Relaxed structures from a DFT study of these cases:
- tetrakis(dimethylamido)hafnium adsorbed on a full inhibitor layer of acetic acid (bound by AcOH → C2H3O2* + ½ H2; 5.6 per nm²) on bare TiN(100)
- the reaction Hf(NMe2)4 → C8H23HfN4* + H* (by C-H scission, on the surface's metal atoms; Hf(NMe2)4 = tetrakis(dimethylamido)hafnium) at a full inhibitor layer of acetic acid (bound by AcOH → C2H3O2* + ½ H2; 5.6 per nm²) on bare TiN(100)
- the reaction [C2H3O2]* + Hf(NMe2)4 → NMe2* + [C2H3O2]Hf(NMe2)3* (Hf(NMe2)4 = tetrakis(dimethylamido)hafnium) at a full inhibitor layer of acetic acid (bound by AcOH → C2H3O2* + ½ H2; 5.6 per nm²) on bare TiN(100)
- tetrakis(dimethylamido)hafnium adsorbed on a full inhibitor layer of acetic acid (bound by AcOH → C2H3O2* + ½ H2; 5.6 per nm²), less one molecule per cell, on bare TiN(100)
- the reaction [C2H3O2]* + Hf(NMe2)4 → NMe2* + [C2H3O2]Hf(NMe2)3* (Hf(NMe2)4 = tetrakis(dimethylamido)hafnium) at a full inhibitor layer of acetic acid (bound by AcOH → C2H3O2* + ½ H2; 5.6 per nm²), less one molecule per cell, on bare TiN(100)

They can include metastable forms and reference structures, such as a clean host or a free molecule. Learned potentials proposed many of the starting structures, and made any amorphous part.

A slab (C26H51HfN84O18Ti80), relaxed in r2SCAN+rVV10 with the first 80 atoms held:
260
Lattice="13.3585 0 0 0 13.3585 0 0 0 27.5" pbc="T T F"
N 0 0 6
N 6.679 0 6
Ti 4.676 0.668 6
Ti 11.355 0.668 6
N 2.672 1.336 6
N 9.351 1.336 6
Ti 0.668 2.004 6
Ti 7.347 2.004 6
N 5.343 2.672 6
N 12.023 2.672 6
Ti 3.34 3.34 6
Ti 10.019 3.34 6
N 1.336 4.008 6
N 8.015 4.008 6
Ti 6.011 4.676 6
Ti 12.691 4.676 6
N 4.008 5.343 6
N 10.687 5.343 6
Ti 2.004 6.011 6
Ti 8.683 6.011 6
N 0 6.679 6
N 6.679 6.679 6
Ti 4.676 7.347 6
Ti 11.355 7.347 6
N 2.672 8.015 6
N 9.351 8.015 6
Ti 0.668 8.683 6
Ti 7.347 8.683 6
N 5.343 9.351 6
N 12.023 9.351 6
Ti 3.34 10.019 6
Ti 10.019 10.019 6
N 1.336 10.687 6
N 8.015 10.687 6
Ti 6.011 11.355 6
Ti 12.691 11.355 6
N 4.008 12.023 6
N 10.687 12.023 6
Ti 2.004 12.691 6
Ti 8.683 12.691 6
Ti 0 0 8.112
Ti 6.679 0 8.112
N 4.676 0.668 8.112
N 11.355 0.668 8.112
Ti 2.672 1.336 8.112
Ti 9.351 1.336 8.112
N 0.668 2.004 8.112
N 7.347 2.004 8.112
Ti 5.343 2.672 8.112
Ti 12.023 2.672 8.112
N 3.34 3.34 8.112
N 10.019 3.34 8.112
Ti 1.336 4.008 8.112
Ti 8.015 4.008 8.112
N 6.011 4.676 8.112
N 12.691 4.676 8.112
Ti 4.008 5.343 8.112
Ti 10.687 5.343 8.112
N 2.004 6.011 8.112
N 8.683 6.011 8.112
Ti 0 6.679 8.112
Ti 6.679 6.679 8.112
N 4.676 7.347 8.112
N 11.355 7.347 8.112
Ti 2.672 8.015 8.112
Ti 9.351 8.015 8.112
N 0.668 8.683 8.112
N 7.347 8.683 8.112
Ti 5.343 9.351 8.112
Ti 12.023 9.351 8.112
N 3.34 10.019 8.112
N 10.019 10.019 8.112
Ti 1.336 10.687 8.112
Ti 8.015 10.687 8.112
N 6.011 11.355 8.112
N 12.691 11.355 8.112
Ti 4.008 12.023 8.112
Ti 10.687 12.023 8.112
N 2.004 12.691 8.112
N 8.683 12.691 8.112
Ti 4.677 0.668 10.221
N 9.354 1.328 10.237
Ti 0.652 2.02 10.235
Ti 7.343 2 10.213
N 5.345 2.67 10.243
Ti 3.345 3.338 10.221
Ti 10.043 3.343 10.226
N 8.019 4.001 10.247
Ti 6.009 4.677 10.201
Ti 12.69 4.657 10.243
N 4.006 5.348 10.247
Ti 1.999 6.012 10.226
Ti 8.68 6.003 10.217
N 6.676 6.681 10.246
Ti 11.363 7.338 10.226
Ti 4.665 7.357 10.217
Ti 0.669 8.693 10.231
Ti 7.348 8.684 10.223
N 12.021 9.347 10.245
N 5.341 9.353 10.248
Ti 3.338 10.025 10.233
Ti 10.014 10.011 10.236
Ti 6.009 11.356 10.217
Ti 12.686 11.351 10.226
Ti 2.011 12.701 10.242
Ti 8.682 12.667 10.247
N 6.683 13.355 10.248
N 0.005 0.001 10.258
Ti 11.37 0.679 10.251
N 2.668 1.341 10.263
N 12.024 2.671 10.26
N 1.339 4.01 10.26
N 10.69 5.344 10.26
N 0.001 6.675 10.262
N 2.667 8.02 10.257
N 9.352 8.008 10.251
N 1.338 10.695 10.25
N 8.014 10.681 10.258
N 4.007 12.026 10.259
N 10.687 12.022 10.269
Ti 9.359 1.322 12.226
N 6.014 4.674 12.236
N 6.012 11.354 12.248
Ti 13.355 -0.001 12.288
N 4.671 0.7 12.285
N 0.656 1.999 12.313
N 7.368 1.975 12.286
Ti 5.36 2.674 12.339
N 9.993 3.335 12.299
N 3.381 3.354 12.276
Ti 7.998 3.998 12.341
Ti 4.021 5.352 12.342
N 2.022 5.996 12.285
N 8.647 5.986 12.277
Ti 6.672 6.671 12.344
N 11.373 7.348 12.294
N 4.658 7.374 12.282
Ti 9.346 7.998 12.349
N 7.348 8.648 12.283
N 0.658 8.708 12.303
Ti 5.331 9.352 12.349
Ti 12.033 9.352 12.332
N 3.344 10.027 12.349
N 9.994 10.006 12.327
Ti 1.331 10.705 12.346
N 12.693 11.362 12.281
Ti 10.693 11.988 12.34
N 2.014 12.719 12.346
Ti 6.689 13.354 12.35
N 11.358 0.657 12.375
Ti 2.683 1.347 12.373
Ti 1.353 3.999 12.362
N 12.701 4.676 12.368
Ti 10.677 5.35 12.365
Ti 0.008 6.69 12.373
Ti 2.655 8.03 12.371
Ti 8 10.674 12.372
Ti 4.019 12.04 12.366
N 8.689 12.681 12.394
Ti 12.022 2.685 12.592
O 2.645 1.708 14.419
O 5.672 2.82 14.392
O 1.731 3.761 14.378
O 7.683 3.824 14.38
O 4.318 5.554 14.375
O 10.387 5.635 14.372
O 6.328 6.561 14.386
O 0.336 6.833 14.388
O 9.351 7.625 14.38
O 2.344 7.847 14.402
O 5.621 9.466 14.373
O 11.775 9.483 14.375
O 7.648 10.436 14.409
O 1.327 10.941 14.399
O 4.37 12.26 14.393
O 6.374 13.27 14.373
H 10.215 1.33 14.484
N 11.746 2.778 14.502
O 11.009 11.568 14.678
C 2.371 2.832 14.941
H 12.909 4.48 14.94
C 5.26 6.178 14.942
C 9.744 6.562 14.939
C 10.519 2.234 15.035
H 9.696 2.961 14.983
C 6.697 3.284 14.962
C 1.354 7.307 14.971
C 6.651 9.889 14.965
C 11.096 10.317 15.01
O 0.163 12.762 14.988
C 5.34 12.841 14.958
H 9.085 13.002 15.088
C 1.133 11.91 15.153
C 12.344 3.705 15.448
H 9.318 9.636 15.784
H 11.563 4.196 16.039
H 10.631 1.931 16.082
H 13.015 3.179 16.134
H 3.889 3.587 16.14
H 2.613 13.056 16.054
C 8.797 13.066 16.136
C 10.315 9.83 16.187
H 8.259 0.657 16.284
C 2.916 3.12 16.31
H 2.8 11.309 16.315
C 2.087 12.127 16.281
H 8.076 12.254 16.29
H 8.647 5.536 16.403
C 9.387 6.34 16.382
C 5.064 6.532 16.389
H 4.545 7.495 16.397
H 13.132 9.981 16.408
C 5.252 13.068 16.443
C 6.761 3.225 16.466
C 1.396 7.174 16.467
C 6.699 9.692 16.455
Hf 11.89 12.846 16.466
H 4.59 0.565 16.6
H 7.162 8.717 16.634
H 10.733 8.898 16.555
H 1.856 6.207 16.69
H 7.778 2.995 16.784
H 2.277 3.823 16.841
H 8.968 7.236 16.834
H 3.058 2.21 16.89
H 6.059 2.495 16.862
H 6.508 4.211 16.865
H 4.431 5.801 16.891
H 10.262 6.001 16.938
H 6.017 6.647 16.902
H 0.388 7.176 16.878
H 2.006 7.959 16.91
H 5.693 9.671 16.87
H 7.307 10.453 16.942
H 4.812 12.209 16.946
H 6.228 13.301 16.859
H 10.229 10.585 16.966
N 9.925 12.941 17.027
H 1.051 1.006 17.057
H 1.557 12.244 17.225
C 13.164 10.197 17.477
N 12.384 1.106 17.615
C 0.422 1.417 17.846
H 0.852 10.081 17.798
N 12.68 11.528 17.799
H 0.586 2.502 17.86
H 12.582 9.42 17.993
H 10.497 1.779 18.239
H 11.768 3.017 18.258
C 11.552 1.954 18.441
C 9.472 12.773 18.388
H 8.89 11.841 18.506
H 8.811 0.238 18.704
H 0.781 1.027 18.814
H 10.308 12.733 19.088
C 12.842 11.765 19.219
H 11.73 1.772 19.515
H 0.534 11.63 19.525
H 12.536 12.776 19.484
H 12.245 11.055 19.813

A slab (C18H27N80O18Ti80), relaxed in r2SCAN+rVV10 with the first 80 atoms held:
223
Lattice="13.3585 0 0 0 13.3585 0 0 0 25" pbc="T T F"
N 0 0 6
N 6.679 0 6
Ti 4.676 0.668 6
Ti 11.355 0.668 6
N 2.672 1.336 6
N 9.351 1.336 6
Ti 0.668 2.004 6
Ti 7.347 2.004 6
N 5.343 2.672 6
N 12.023 2.672 6
Ti 3.34 3.34 6
Ti 10.019 3.34 6
N 1.336 4.008 6
N 8.015 4.008 6
Ti 6.011 4.676 6
Ti 12.691 4.676 6
N 4.008 5.343 6
N 10.687 5.343 6
Ti 2.004 6.011 6
Ti 8.683 6.011 6
N 0 6.679 6
N 6.679 6.679 6
Ti 4.676 7.347 6
Ti 11.355 7.347 6
N 2.672 8.015 6
N 9.351 8.015 6
Ti 0.668 8.683 6
Ti 7.347 8.683 6
N 5.343 9.351 6
N 12.023 9.351 6
Ti 3.34 10.019 6
Ti 10.019 10.019 6
N 1.336 10.687 6
N 8.015 10.687 6
Ti 6.011 11.355 6
Ti 12.691 11.355 6
N 4.008 12.023 6
N 10.687 12.023 6
Ti 2.004 12.691 6
Ti 8.683 12.691 6
Ti 0 0 8.112
Ti 6.679 0 8.112
N 4.676 0.668 8.112
N 11.355 0.668 8.112
Ti 2.672 1.336 8.112
Ti 9.351 1.336 8.112
N 0.668 2.004 8.112
N 7.347 2.004 8.112
Ti 5.343 2.672 8.112
Ti 12.023 2.672 8.112
N 3.34 3.34 8.112
N 10.019 3.34 8.112
Ti 1.336 4.008 8.112
Ti 8.015 4.008 8.112
N 6.011 4.676 8.112
N 12.691 4.676 8.112
Ti 4.008 5.343 8.112
Ti 10.687 5.343 8.112
N 2.004 6.011 8.112
N 8.683 6.011 8.112
Ti 0 6.679 8.112
Ti 6.679 6.679 8.112
N 4.676 7.347 8.112
N 11.355 7.347 8.112
Ti 2.672 8.015 8.112
Ti 9.351 8.015 8.112
N 0.668 8.683 8.112
N 7.347 8.683 8.112
Ti 5.343 9.351 8.112
Ti 12.023 9.351 8.112
N 3.34 10.019 8.112
N 10.019 10.019 8.112
Ti 1.336 10.687 8.112
Ti 8.015 10.687 8.112
N 6.011 11.355 8.112
N 12.691 11.355 8.112
Ti 4.008 12.023 8.112
Ti 10.687 12.023 8.112
N 2.004 12.691 8.112
N 8.683 12.691 8.112
Ti 11.365 0.642 10.232
Ti 4.671 0.67 10.223
N 9.354 1.331 10.238
Ti 0.68 2.003 10.219
Ti 7.338 1.998 10.214
N 5.343 2.673 10.247
N 12.022 2.672 10.242
Ti 3.344 3.35 10.223
Ti 10.011 3.361 10.228
Ti 6.02 4.676 10.212
Ti 12.698 4.691 10.24
Ti 2.001 6.013 10.228
Ti 8.682 6.003 10.225
Ti 11.357 7.338 10.23
Ti 4.665 7.356 10.225
Ti 0.667 8.687 10.231
Ti 7.347 8.678 10.226
Ti 3.341 10.025 10.236
Ti 10.017 10.016 10.225
Ti 6.01 11.353 10.217
Ti 12.692 11.357 10.22
Ti 2.003 12.699 10.226
Ti 8.676 12.668 10.23
N 0.003 0.001 10.255
N 2.675 1.343 10.254
N 1.336 4.009 10.259
N 8.014 4.001 10.253
N 4.009 5.349 10.253
N 10.689 5.344 10.262
N 0.003 6.685 10.263
N 6.676 6.68 10.252
N 2.667 8.021 10.262
N 9.352 8.008 10.258
N 12.021 9.35 10.257
N 5.342 9.352 10.257
N 1.339 10.692 10.259
N 8.013 10.678 10.254
N 4.007 12.025 10.257
N 10.684 12.016 10.257
N 6.679 13.355 10.252
Ti 9.357 1.319 12.224
Ti 12.016 2.672 12.229
N 6.014 4.673 12.244
N 6.012 11.355 12.247
N 12.688 11.36 12.25
N 4.67 0.703 12.286
N 0.644 1.995 12.294
N 7.365 1.97 12.285
Ti 5.357 2.677 12.348
N 3.368 3.36 12.294
N 2.018 5.991 12.292
N 8.654 5.987 12.295
N 4.66 7.377 12.29
N 11.378 7.358 12.298
N 7.355 8.645 12.288
N 0.655 8.72 12.301
N 9.989 9.994 12.287
N 2.034 12.717 12.289
Ti 13.351 0.002 12.369
N 11.352 0.669 12.379
Ti 2.675 1.361 12.363
N 10.02 3.325 12.368
Ti 1.341 4.004 12.374
Ti 8.016 3.988 12.365
N 12.69 4.669 12.374
Ti 4.014 5.348 12.357
Ti 10.686 5.339 12.383
Ti 0.005 6.68 12.381
Ti 6.672 6.665 12.355
Ti 2.661 8.035 12.379
Ti 9.346 7.993 12.368
Ti 5.342 9.355 12.368
Ti 12.02 9.359 12.365
N 3.341 10.031 12.369
Ti 1.341 10.707 12.372
Ti 8.013 10.673 12.366
Ti 4.014 12.042 12.369
Ti 10.682 12.018 12.375
N 8.681 12.686 12.364
Ti 6.681 13.351 12.359
O 2.576 1.693 14.401
O 5.66 2.827 14.384
O 1.532 3.686 14.393
O 7.697 3.782 14.391
O 4.312 5.553 14.384
O 10.486 5.661 14.397
O 6.329 6.548 14.388
O 0.324 6.856 14.388
O 9.463 7.664 14.394
O 2.337 7.858 14.398
O 5.696 9.487 14.392
O 11.821 9.656 14.38
O 7.723 10.459 14.381
O 1.214 11.057 14.385
O 10.801 11.658 14.389
O 4.314 12.272 14.39
O 0.212 13.067 14.387
O 6.342 13.24 14.383
C 2.115 2.723 14.97
C 6.684 3.284 14.964
C 5.266 6.159 14.952
C 9.929 6.638 14.972
C 1.336 7.341 14.972
C 6.741 9.912 14.96
C 11.233 10.616 14.958
C 0.802 12.105 14.958
C 5.29 12.838 14.958
C 5.098 6.481 16.409
C 6.849 9.734 16.448
C 10.997 10.493 16.435
C 1.073 12.232 16.429
C 5.174 13.084 16.435
C 2.282 2.845 16.458
C 6.721 3.215 16.466
C 9.778 6.573 16.465
C 1.363 7.257 16.471
H 4.543 7.423 16.453
H 2.081 12.646 16.524
H 4.627 0.665 16.555
H 3.022 3.628 16.64
H 7.419 8.817 16.621
H 9.991 10.082 16.556
H 1.851 6.316 16.738
H 8.711 6.515 16.691
H 7.342 2.361 16.751
H 2.62 1.91 16.897
H 5.722 3.075 16.872
H 1.344 3.166 16.913
H 7.187 4.112 16.872
H 4.51 5.717 16.912
H 10.284 5.7 16.869
H 6.06 6.622 16.897
H 0.351 7.242 16.87
H 10.166 7.487 16.917
H 1.942 8.078 16.89
H 5.866 9.627 16.901
H 11.713 9.811 16.887
H 7.399 10.564 16.89
H 1.064 11.254 16.907
H 11.022 11.47 16.912
H 4.604 12.29 16.914
H 0.368 12.914 16.899
H 6.156 13.195 16.89
